Relaxed surfaces of TaNi12In6Te12 (P21/m)

Miller indices refer to the conventional cell with roughly a = 7.8 Å, b = 15.8 Å, c = 11.7 Å, beta = 120.0°. A slab's termination, or an adsorbate's site, needn't be the most stable one. Unless it was free, the lattice is the bulk crystal's, which may come from another functional.

A (010) slab with H added as an adsorbate (HIn12Ni24Ta2Te24), relaxed in RPBE with the first 49 atoms held:
63
Lattice="8.002 0 0 2.0018 10.3868 0 0 0 29.8702" pbc="T T F"
Te 2.009 1.139 6.213
Te 6.008 1.165 6.22
Te 4.005 4.618 6.244
Te 8.013 4.639 6.215
Te 2.01 8.092 6.237
Te 6.008 8.095 6.249
Ni 1.985 3.448 7.306
Ni 6.032 3.481 7.33
Ni 4.013 0.015 7.375
Ni 8.004 0.016 7.366
Ni 4.004 6.927 7.352
Ni 8.015 6.941 7.363
In 4.005 2.353 8.718
In 8.012 2.305 8.773
In 2.01 5.748 8.751
In 6.008 5.771 8.767
In 8.031 9.244 8.78
In 3.989 9.253 8.762
Ni 1.992 3.488 10.231
Ni 6.022 3.482 10.209
Ni 4.034 6.943 10.183
Ni 7.986 6.917 10.199
Ni 6.012 10.372 10.169
Ni 0.006 0.006 10.27
Te 4.014 4.643 11.327
Te 6.012 8.089 11.337
Te 2.058 1.191 11.383
Te 5.956 1.191 11.377
Te 7.999 4.615 11.36
Te 2.007 8.014 11.37
Ta 0 0 12.918
Te 3.992 2.298 14.499
Te 7.997 2.373 14.466
Te 5.99 5.744 14.509
Te 2.005 5.772 14.476
Te 4.048 9.196 14.459
Te 7.946 9.196 14.452
Ni 2.018 3.47 15.636
Ni 3.982 6.905 15.627
Ni 8.012 6.899 15.605
Ni 9.998 10.381 15.566
Ni 3.992 0.015 15.667
Ni 5.97 3.444 15.653
In 6.024 1.13 17.044
In 1.967 1.158 17.044
In 3.995 4.619 17.044
In 7.991 4.634 17.044
In 6.006 8.013 17.044
In 1.988 8.087 17.044
Ni 5.973 3.45 18.437
Ni 5.995 10.372 18.4
Ni 9.999 10.377 18.39
Ni 2.013 3.477 18.463
Ni 3.979 6.901 18.462
Ni 8.017 6.906 18.498
Te 3.99 2.284 19.517
Te 5.989 5.745 19.548
Te 2.005 5.761 19.586
Te 7.993 2.386 19.749
Te 4.058 9.193 19.767
Te 7.934 9.193 19.774
Ta 8.001 0.008 20.946
H 2.025 10.383 22.769
